Relaxed point defects in Y2TiO5 (Pnma)

Each is one defect in a periodic cell, named by the atoms that it adds and removes. Nearby atoms may have rearranged, and its site needn't be the most stable one. Unless it was free, the lattice is the bulk crystal's, which may come from another functional.

As in place of one Ti atom (AsO60Ti11Y24, charge +1), loosely relaxed in r2SCAN:
96
Lattice="10.3412 0 0 0 11.0617 0 0 0 11.2422" pbc="T T T"
O 2.274 0.923 0.367
O 2.341 4.586 0.468
O 2.34 8.319 0.467
Y 3.759 6.453 0.636
Y 3.795 2.785 0.651
Y 3.794 10.122 0.651
O 5.088 0.922 1.169
O 5.11 4.607 1.176
O 5.109 8.3 1.176
O 7.894 0.922 1.298
Ti 8.538 2.766 1.334
O 7.913 4.61 1.303
Ti 8.549 6.454 1.334
O 7.911 8.298 1.302
Ti 8.538 10.14 1.334
O 10.276 2.762 1.74
O 10.287 6.454 1.735
O 10.276 10.145 1.74
Y 1.158 0.922 2.518
Y 1.193 4.604 2.503
Y 1.193 8.304 2.503
O 2.523 2.742 2.56
O 2.521 6.454 2.576
O 2.523 10.166 2.559
O 7.693 2.764 3.038
O 7.698 6.454 3.036
O 7.693 10.142 3.039
Y 6.366 0.922 3.112
Y 6.369 4.612 3.115
Y 6.369 8.296 3.114
O 5.101 2.759 3.864
O 5.106 6.454 3.875
O 5.101 10.147 3.864
O 2.712 0.922 4.313
Ti 3.369 2.759 4.276
O 2.743 4.6 4.309
Ti 3.372 6.454 4.28
O 2.741 8.308 4.309
Ti 3.369 10.148 4.276
O 10.281 0.922 4.438
O 10.291 4.606 4.443
O 10.291 8.303 4.442
Y 8.926 2.773 4.982
Y 8.942 6.454 4.977
Y 8.925 10.134 4.982
O 7.491 0.923 5.143
O 7.499 4.608 5.131
O 7.498 8.299 5.132
O 2.857 2.746 6.119
O 2.843 6.454 6.11
O 2.856 10.161 6.119
Y 1.392 0.923 6.247
Y 1.413 4.604 6.26
Y 1.413 8.303 6.26
O 0.062 2.758 6.806
O 0.069 6.453 6.802
O 0.062 10.149 6.806
O 7.595 2.769 6.936
O 7.604 6.453 6.923
O 7.594 10.139 6.936
Ti 6.982 0.923 6.967
Ti 6.968 4.615 6.953
Ti 6.968 8.292 6.953
O 5.24 0.923 7.392
O 5.229 4.618 7.359
O 5.229 8.289 7.359
Y 4.012 2.783 8.111
Y 3.972 6.453 8.133
Y 4.011 10.124 8.111
O 2.657 4.589 8.231
O 2.657 8.317 8.231
O 2.621 0.922 8.284
O 7.884 0.923 8.661
Y 9.154 2.781 8.735
O 7.825 4.609 8.655
Y 9.144 6.453 8.727
O 7.825 8.298 8.654
Y 9.153 10.126 8.734
O 0.048 4.612 9.515
O 0.048 8.295 9.515
O 0.18 0.922 9.561
As 1.849 0.922 9.895
O 2.359 2.685 9.922
Ti 1.777 4.611 9.906
O 2.381 6.452 9.934
Ti 1.777 8.293 9.906
O 2.359 10.22 9.922
O 5.209 2.777 10.059
O 5.214 6.453 10.064
O 5.21 10.131 10.059
Y 6.585 0.923 10.591
Y 6.588 4.615 10.598
Y 6.586 8.291 10.598
O 8.009 2.763 10.746
O 8.011 6.454 10.75
O 8.009 10.144 10.746

As in place of one Ti atom (AsO60Ti11Y24, charge -1), loosely relaxed in r2SCAN:
96
Lattice="10.3412 0 0 0 11.0617 0 0 0 11.2422" pbc="T T T"
O 2.326 4.621 0.522
O 2.323 8.28 0.525
O 2.544 0.922 0.708
Y 3.75 2.737 0.661
Y 3.765 6.454 0.657
Y 3.75 10.167 0.66
O 5.224 0.923 1.196
O 5.135 4.632 1.196
O 5.135 8.275 1.195
O 7.987 0.923 1.308
Ti 8.583 2.766 1.332
O 7.936 4.608 1.297
Ti 8.564 6.454 1.332
O 7.935 8.302 1.296
Ti 8.584 10.141 1.332
O 10.299 6.453 1.728
O 10.312 2.764 1.759
O 10.312 10.143 1.763
Y 1.279 0.922 2.526
Y 1.22 4.619 2.536
Y 1.221 8.287 2.537
O 2.551 6.453 2.625
O 2.538 2.809 2.656
O 2.539 10.098 2.657
O 7.69 2.769 3.019
O 7.694 6.454 3.023
O 7.691 10.138 3.019
Y 6.375 0.923 3.123
Y 6.364 4.609 3.111
Y 6.364 8.299 3.11
O 5.116 2.764 3.93
O 5.133 6.454 3.922
O 5.116 10.142 3.929
O 2.764 0.922 4.346
Ti 3.396 6.454 4.331
Ti 3.376 2.753 4.353
O 2.76 4.615 4.381
O 10.276 4.652 4.412
O 2.76 8.292 4.382
O 10.276 8.258 4.413
Ti 3.376 10.153 4.353
O 10.287 0.922 4.508
Y 8.934 2.78 4.955
Y 8.931 6.455 4.973
Y 8.933 10.127 4.956
O 7.501 0.924 5.132
O 7.49 4.613 5.122
O 7.489 8.296 5.123
O 2.858 6.452 6.149
O 2.8 2.729 6.179
O 2.801 10.177 6.179
Y 1.405 4.619 6.273
Y 1.405 8.287 6.275
Y 1.277 0.923 6.426
O 10.339 2.907 6.726
O 0 10.003 6.727
O 0.05 6.452 6.802
Ti 6.923 0.923 6.945
O 7.558 2.769 6.91
Ti 6.941 4.617 6.943
O 7.586 6.453 6.91
Ti 6.942 8.289 6.944
O 7.558 10.14 6.91
O 5.184 0.923 7.339
O 5.207 4.612 7.352
O 5.208 8.292 7.354
Y 3.962 2.776 8.18
O 2.638 4.621 8.223
Y 3.964 6.452 8.159
O 2.639 8.28 8.22
Y 3.963 10.127 8.182
O 2.67 0.92 8.372
O 0.125 0.93 8.631
O 7.785 4.625 8.646
O 7.788 8.284 8.645
O 7.756 0.924 8.651
Y 9.112 2.775 8.653
Y 9.14 6.455 8.724
Y 9.116 10.135 8.653
O 0.044 4.6 9.493
O 0.046 8.311 9.491
As 1.578 0.927 9.852
Ti 1.782 4.61 9.932
Ti 1.785 8.296 9.932
O 2.414 2.8 9.968
O 2.445 6.451 9.965
O 2.434 10.093 9.97
O 5.255 2.774 10.08
O 5.25 6.453 10.077
O 5.263 10.135 10.08
Y 6.602 0.923 10.621
Y 6.592 4.607 10.614
Y 6.593 8.3 10.613
O 8.078 2.753 10.738
O 8.031 6.454 10.75
O 8.082 10.155 10.738

As in place of one Ti atom (AsO60Ti11Y24, atomic moments summing to 0.9 μB), loosely relaxed in r2SCAN:
96
Lattice="10.3412 0 0 0 11.0617 0 0 0 11.2422" pbc="T T T"
O 2.369 0.923 0.547
O 2.33 4.614 0.502
O 2.329 8.293 0.501
Y 3.772 2.772 0.653
Y 3.763 6.455 0.651
Y 3.771 10.135 0.653
O 5.133 0.921 1.185
O 5.12 4.615 1.187
O 5.12 8.293 1.188
O 7.929 0.922 1.307
Ti 8.556 2.766 1.337
O 7.922 4.61 1.308
Ti 8.555 6.454 1.339
O 7.921 8.297 1.308
Ti 8.556 10.14 1.337
O 10.291 2.765 1.746
O 10.29 6.454 1.745
O 10.29 10.142 1.746
Y 1.198 0.922 2.527
Y 1.204 4.611 2.519
Y 1.204 8.297 2.519
O 2.528 2.77 2.601
O 2.531 6.454 2.601
O 2.529 10.137 2.601
O 7.698 2.766 3.037
O 7.699 6.453 3.039
O 7.698 10.141 3.037
Y 6.372 0.923 3.114
Y 6.371 4.61 3.116
Y 6.371 8.296 3.116
O 5.115 2.764 3.888
O 5.121 6.454 3.895
O 5.115 10.142 3.888
O 2.735 0.922 4.327
Ti 3.38 2.766 4.298
O 2.752 4.609 4.333
Ti 3.385 6.454 4.299
O 2.751 8.299 4.333
Ti 3.38 10.141 4.299
O 10.285 4.614 4.444
O 10.285 8.293 4.444
O 10.277 0.922 4.453
Y 8.927 2.77 4.983
Y 8.934 6.454 4.983
Y 8.927 10.136 4.983
O 7.494 0.923 5.14
O 7.497 4.609 5.133
O 7.497 8.298 5.133
O 2.844 2.755 6.127
O 2.846 6.454 6.12
O 2.844 10.151 6.127
Y 1.388 0.923 6.264
Y 1.412 4.611 6.27
Y 1.411 8.296 6.27
O 0.05 2.778 6.792
O 0.057 6.453 6.802
O 0.051 10.128 6.791
O 7.588 2.768 6.93
O 7.594 6.452 6.923
O 7.587 10.139 6.93
Ti 6.957 0.923 6.964
Ti 6.959 4.613 6.956
Ti 6.959 8.294 6.956
O 5.217 0.923 7.373
O 5.222 4.611 7.359
O 5.222 8.297 7.359
Y 3.978 2.78 8.138
Y 3.972 6.454 8.139
Y 3.978 10.128 8.137
O 2.616 0.923 8.238
O 2.644 4.616 8.213
O 2.645 8.293 8.214
O 7.823 0.922 8.659
Y 9.144 2.774 8.725
O 7.807 4.613 8.658
Y 9.142 6.453 8.732
O 7.808 8.293 8.657
Y 9.144 10.132 8.725
O 0.089 0.921 9.397
O 0.049 4.61 9.499
O 0.049 8.295 9.499
As 1.798 0.922 9.901
O 2.421 2.781 9.944
Ti 1.787 4.621 9.917
O 2.438 6.453 9.948
Ti 1.786 8.285 9.917
O 2.416 10.13 9.944
O 5.231 2.77 10.068
O 5.234 6.452 10.071
O 5.23 10.137 10.068
Y 6.587 0.924 10.606
Y 6.587 4.61 10.609
Y 6.586 8.295 10.609
O 8.024 2.765 10.753
O 8.02 6.454 10.756
O 8.023 10.141 10.752

As in place of one Ti atom (AsO60Ti11Y24, charge +1), relaxed in HSE06:
96
Lattice="10.3412 0 0 0 11.0617 0 0 0 11.2422" pbc="T T T"
O 2.294 0.921 0.349
O 2.346 4.588 0.452
O 2.345 8.319 0.453
Y 3.803 2.79 0.642
Y 3.764 6.453 0.624
Y 3.804 10.116 0.642
O 5.094 0.92 1.168
O 5.118 4.611 1.176
O 5.119 8.298 1.176
O 7.892 0.923 1.309
Ti 8.535 2.766 1.343
O 7.912 4.609 1.312
Ti 8.546 6.453 1.344
O 7.914 8.298 1.312
Ti 8.536 10.141 1.343
O 10.26 2.761 1.737
O 10.273 6.45 1.731
O 10.261 10.149 1.736
Y 1.161 0.923 2.522
Y 1.199 4.603 2.501
Y 1.201 8.304 2.501
O 2.521 2.741 2.557
O 2.518 6.452 2.574
O 2.521 10.167 2.558
O 7.688 2.765 3.041
O 7.694 6.452 3.04
O 7.688 10.144 3.041
Y 6.37 0.923 3.117
Y 6.375 4.612 3.118
Y 6.377 8.295 3.118
O 5.085 2.759 3.875
O 5.091 6.45 3.883
O 5.086 10.151 3.875
O 2.71 0.922 4.307
Ti 3.365 2.758 4.27
O 2.741 4.598 4.301
Ti 3.369 6.452 4.272
O 2.743 8.308 4.301
Ti 3.365 10.15 4.27
O 10.282 0.921 4.438
O 10.294 4.607 4.443
O 10.295 8.302 4.443
Y 8.924 2.773 4.991
Y 8.943 6.454 4.987
Y 8.926 10.134 4.991
O 7.501 4.611 5.145
O 7.5 8.298 5.144
O 7.495 0.921 5.154
O 2.852 2.746 6.109
O 2.84 6.451 6.098
O 2.851 10.162 6.109
Y 1.383 0.923 6.234
Y 1.409 4.606 6.248
Y 1.41 8.3 6.248
O 0.052 2.762 6.803
O 0.06 6.451 6.801
O 0.054 10.148 6.803
O 7.592 2.768 6.943
O 7.604 6.453 6.932
O 7.594 10.139 6.943
Ti 6.986 0.922 6.972
Ti 6.97 4.616 6.961
Ti 6.971 8.292 6.961
O 5.256 0.92 7.388
O 5.243 4.621 7.354
O 5.244 8.288 7.355
Y 4.009 2.787 8.107
Y 3.965 6.453 8.13
Y 4.01 10.12 8.107
O 2.662 4.59 8.228
O 2.661 8.317 8.228
O 2.637 0.922 8.287
O 7.886 0.922 8.661
Y 9.144 2.786 8.736
O 7.825 4.613 8.657
Y 9.137 6.454 8.731
O 7.826 8.296 8.657
Y 9.146 10.121 8.736
O 0.063 4.618 9.517
O 0.064 8.292 9.517
O 0.192 0.92 9.552
As 1.855 0.922 9.886
O 2.357 2.685 9.912
Ti 1.78 4.614 9.896
O 2.381 6.453 9.924
Ti 1.78 8.293 9.897
O 2.36 10.222 9.912
O 5.204 2.78 10.058
O 5.208 6.451 10.062
O 5.206 10.129 10.058
Y 6.583 0.923 10.603
Y 6.586 4.618 10.61
Y 6.587 8.289 10.61
O 8.004 2.764 10.759
O 8.007 6.452 10.764
O 8.004 10.145 10.759

As in place of one Ti atom (AsO60Ti11Y24, atomic moments summing to 0.9 μB), loosely relaxed in HSE06:
96
Lattice="10.3412 0 0 0 11.0617 0 0 0 11.2422" pbc="T T T"
O 2.369 0.921 0.539
O 2.331 4.617 0.489
O 2.331 8.293 0.489
Y 3.769 2.771 0.641
Y 3.768 6.453 0.639
Y 3.771 10.136 0.642
O 5.138 0.92 1.185
O 5.124 4.615 1.189
O 5.126 8.294 1.189
O 7.927 0.922 1.316
Ti 8.55 2.766 1.347
O 7.92 4.61 1.318
Ti 8.55 6.452 1.349
O 7.922 8.297 1.318
Ti 8.551 10.141 1.347
O 10.274 2.766 1.742
O 10.274 6.45 1.738
O 10.274 10.144 1.742
Y 1.206 0.923 2.523
Y 1.209 4.611 2.516
Y 1.21 8.296 2.516
O 2.524 2.772 2.599
O 2.527 6.453 2.597
O 2.524 10.136 2.599
O 7.693 2.766 3.043
O 7.694 6.452 3.043
O 7.693 10.142 3.042
Y 6.378 0.923 3.117
Y 6.377 4.61 3.119
Y 6.378 8.297 3.119
O 5.099 2.764 3.896
O 5.104 6.45 3.899
O 5.1 10.146 3.896
O 2.735 0.922 4.319
Ti 3.375 2.765 4.291
O 2.749 4.609 4.325
Ti 3.379 6.453 4.291
O 2.751 8.299 4.325
Ti 3.376 10.142 4.291
O 10.29 4.616 4.445
O 10.291 8.293 4.445
O 10.281 0.92 4.452
Y 8.929 2.77 4.995
Y 8.938 6.453 4.994
Y 8.93 10.137 4.994
O 7.501 4.611 5.147
O 7.5 8.297 5.147
O 7.497 0.921 5.154
O 2.84 2.757 6.116
O 2.841 6.452 6.109
O 2.839 10.152 6.116
Y 1.384 0.923 6.247
Y 1.406 4.611 6.259
Y 1.408 8.296 6.258
O 0.045 2.778 6.791
O 0.051 6.451 6.804
O 0.046 10.13 6.791
O 7.588 2.768 6.94
O 7.596 6.453 6.934
O 7.589 10.139 6.939
Ti 6.964 0.922 6.973
Ti 6.964 4.613 6.966
Ti 6.964 8.295 6.966
O 5.236 0.92 7.37
O 5.238 4.616 7.354
O 5.238 8.295 7.354
Y 3.975 2.785 8.133
Y 3.966 6.454 8.137
Y 3.976 10.123 8.132
O 2.626 0.922 8.224
O 2.647 4.619 8.208
O 2.647 8.291 8.209
O 7.831 0.921 8.663
Y 9.137 2.776 8.727
O 7.813 4.615 8.662
Y 9.135 6.453 8.738
O 7.812 8.293 8.663
Y 9.138 10.13 8.727
O 0.114 0.918 9.381
O 0.064 4.615 9.507
O 0.064 8.293 9.508
As 1.81 0.921 9.879
O 2.418 2.786 9.928
Ti 1.791 4.624 9.908
O 2.44 6.454 9.939
Ti 1.791 8.284 9.909
O 2.414 10.126 9.929
O 5.223 2.77 10.068
O 5.229 6.451 10.069
O 5.222 10.138 10.068
Y 6.583 0.923 10.618
Y 6.582 4.611 10.62
Y 6.583 8.295 10.621
O 8.022 2.765 10.766
O 8.015 6.452 10.77
O 8.02 10.143 10.766

As in place of one Ti atom (AsO60Ti11Y24, charge -1), loosely relaxed in HSE06:
96
Lattice="10.3412 0 0 0 11.0617 0 0 0 11.2422" pbc="T T T"
O 2.327 4.626 0.511
O 2.324 8.277 0.515
Y 3.769 6.453 0.647
O 2.562 0.921 0.727
Y 3.747 2.734 0.653
Y 3.749 10.17 0.652
O 5.238 0.92 1.191
O 5.141 4.637 1.196
O 5.142 8.271 1.196
O 7.991 0.923 1.313
Ti 8.577 2.766 1.338
O 7.935 4.608 1.302
Ti 8.558 6.453 1.338
O 7.938 8.301 1.302
Ti 8.579 10.143 1.338
O 10.281 6.45 1.721
O 10.293 2.766 1.758
O 10.294 10.144 1.76
Y 1.289 0.921 2.529
Y 1.224 4.62 2.536
Y 1.225 8.285 2.536
O 2.546 6.451 2.626
O 2.53 2.812 2.659
O 2.53 10.093 2.66
O 7.69 2.771 3.022
O 7.691 6.453 3.025
O 7.69 10.139 3.022
Y 6.383 0.923 3.116
Y 6.372 4.609 3.108
Y 6.373 8.299 3.108
O 5.101 2.766 3.93
O 5.116 6.451 3.923
O 5.102 10.144 3.929
O 2.775 0.922 4.334
Ti 3.374 2.753 4.343
Ti 3.392 6.452 4.325
Ti 3.375 10.154 4.343
O 2.758 4.615 4.379
O 10.283 4.651 4.413
O 2.761 8.29 4.379
O 10.284 8.259 4.413
O 10.291 0.92 4.525
Y 8.932 2.78 4.966
Y 8.936 6.455 4.98
Y 8.933 10.127 4.966
O 7.499 0.922 5.143
O 7.493 4.616 5.132
O 7.491 8.295 5.132
O 2.851 6.45 6.138
O 2.797 2.729 6.167
O 2.798 10.177 6.166
Y 1.4 4.622 6.265
Y 1.402 8.284 6.265
Y 1.274 0.921 6.419
O 10.335 2.909 6.728
O 10.338 9.996 6.73
O 0.041 6.452 6.805
O 7.555 2.77 6.919
Ti 6.945 4.62 6.95
O 7.587 6.455 6.916
Ti 6.947 8.29 6.95
O 7.559 10.139 6.92
Ti 6.928 0.922 6.954
O 5.201 0.919 7.339
O 5.223 4.619 7.345
O 5.226 8.29 7.346
Y 3.957 2.784 8.176
O 2.639 4.625 8.221
Y 3.955 6.453 8.152
O 2.639 8.278 8.217
Y 3.959 10.119 8.179
O 2.684 0.919 8.37
O 0.141 0.929 8.64
O 7.769 0.923 8.649
O 7.789 4.628 8.646
O 7.791 8.284 8.646
Y 9.104 2.778 8.652
Y 9.13 6.457 8.73
Y 9.108 10.133 8.654
O 0.058 4.609 9.502
O 0.06 8.308 9.502
As 1.597 0.927 9.833
Ti 1.785 4.614 9.925
Ti 1.789 8.294 9.926
O 2.411 2.81 9.955
O 2.449 6.452 9.955
O 2.434 10.083 9.957
O 5.243 2.775 10.077
O 5.24 6.452 10.072
O 5.253 10.135 10.077
Y 6.602 0.923 10.626
Y 6.585 4.608 10.624
Y 6.587 8.3 10.624
O 8.071 2.756 10.747
O 8.074 10.156 10.748
O 8.022 6.453 10.761
